Relaxed crystal structures

V4GaSiC2 (P-6m2), relaxed in r2SCAN:
{"group": "P-6m2", "cell": {"a": 2.93, "c": 12.349}, "sites": [["V", "2g", 0, 0, 0.3472], ["V", "2h", "1/3", "2/3", 0.1685], ["Ga", "1a", 0, 0, 0], ["Si", "1d", "1/3", "2/3", 0.5], ["C", "2i", "2/3", "1/3", 0.2561]]}

Hf2V4Al3C3 (C2/c), relaxed in r2SCAN:
{"group": "C2/c", "cell": {"a": 9.072, "b": 5.222, "c": 13.531, "beta": 103.07}, "sites": [["V", "8f", 0.2716, 0.4213, 0.0769], ["V", "8f", 0.6095, 0.4075, 0.0769], ["Hf", "8f", 0.9578, 0.4198, 0.1116], ["Al", "8f", 0.7421, 0.1569, 0.2516], ["Al", "4e", 0, 0.9331, 0.25], ["C", "8f", 0.4148, 0.2558, -0.0001], ["C", "4d", 0.25, 0.25, 0.5]]}

HfVAlC (P63mc), relaxed in PBEsol:
{"group": "P6_3mc", "cell": {"a": 3.048, "c": 13.794}, "sites": [["Hf", "2b", "1/3", "2/3", 0.098], ["V", "2b", "1/3", "2/3", 0.4246], ["Al", "2b", "1/3", "2/3", 0.7719], ["C", "2a", 0, 0, -0.0007]]}

TiVGaC (P63mc), relaxed in r2SCAN:
{"group": "P6_3mc", "cell": {"a": 2.972, "c": 13.157}, "sites": [["Ti", "2b", "1/3", "2/3", 0.0905], ["V", "2b", "1/3", "2/3", 0.4173], ["Ga", "2b", "1/3", "2/3", 0.7581], ["C", "2a", 0, 0, -0.0005]]}

TiVZnC (P63mc), relaxed in r2SCAN:
{"group": "P6_3mc", "cell": {"a": 2.971, "c": 13.282}, "sites": [["Ti", "2b", "1/3", "2/3", 0.0895], ["V", "2b", "1/3", "2/3", 0.4204], ["Zn", "2b", "1/3", "2/3", 0.7584], ["C", "2a", 0, 0, -0.0002]]}

TiVInC (P63mc), relaxed in PBEsol:
{"group": "P6_3mc", "cell": {"a": 3.049, "c": 13.705}, "sites": [["Ti", "2b", "1/3", "2/3", 0.084], ["V", "2b", "1/3", "2/3", 0.4279], ["In", "2b", "1/3", "2/3", 0.7599], ["C", "2a", 0, 0, 0.0021]]}

TiVInC (P63mc), relaxed in r2SCAN:
{"group": "P6_3mc", "cell": {"a": 3.076, "c": 13.797}, "sites": [["Ti", "2b", "1/3", "2/3", 0.084], ["V", "2b", "1/3", "2/3", 0.4283], ["In", "2b", "1/3", "2/3", 0.7602], ["C", "2a", 0, 0, 0.0022]]}

ScTi2V3Ga3C3 (Cmc21), relaxed in r2SCAN:
{"group": "Cmc2_1", "cell": {"a": 9.052, "b": 5.228, "c": 13.226}, "sites": [["Sc", "4a", 0, 0.3328, 0.098], ["Ti", "8b", 0.3335, 0.3323, 0.0827], ["V", "4a", 0, 0.3407, 0.4121], ["V", "8b", 0.3365, 0.3307, 0.4161], ["Ga", "4a", 0, 0.3022, 0.7562], ["Ga", "8b", 0.3176, 0.3493, 0.7575], ["C", "4a", 0, -0.0062, -0.0059], ["C", "8b", 0.3317, 0.002, -0.0059]]}

Ti2V2GaAlC2 (P-6m2), relaxed in r2SCAN:
{"group": "P-6m2", "cell": {"a": 2.964, "c": 13.278}, "sites": [["V", "2g", 0, 0, 0.339], ["Ti", "2h", "1/3", "2/3", 0.1663], ["Ga", "1a", 0, 0, 0], ["Al", "1d", "1/3", "2/3", 0.5], ["C", "2i", "2/3", "1/3", 0.2561]]}

TiVGaC (Pnma), relaxed in r2SCAN:
{"group": "Pnma", "cell": {"a": 13.137, "b": 2.973, "c": 5.158}, "sites": [["Ti", "4c", 0.0879, 0.75, 0.0846], ["V", "4c", 0.0848, 0.25, 0.581], ["Ga", "4c", 0.2474, 0.75, 0.4199], ["C", "4c", 0.0018, 0.75, 0.7417]]}

TiVGaC (P63mc), relaxed in r2SCAN:
{"group": "P6_3mc", "cell": {"a": 5.95, "c": 13.13}, "sites": [["Ti", "6c", 0.166, 0.332, 0.088], ["V", "2b", "2/3", "1/3", 0.0851], ["V", "6c", 0.1678, 0.3356, 0.4149], ["Ti", "2b", "2/3", "1/3", 0.4118], ["Ga", "6c", 0.1657, 0.3314, 0.7517], ["Ga", "2b", "2/3", "1/3", 0.7564], ["C", "2a", 0, 0, -0.0041], ["C", "6c", 0.5042, 0.0084, -0.0007]]}
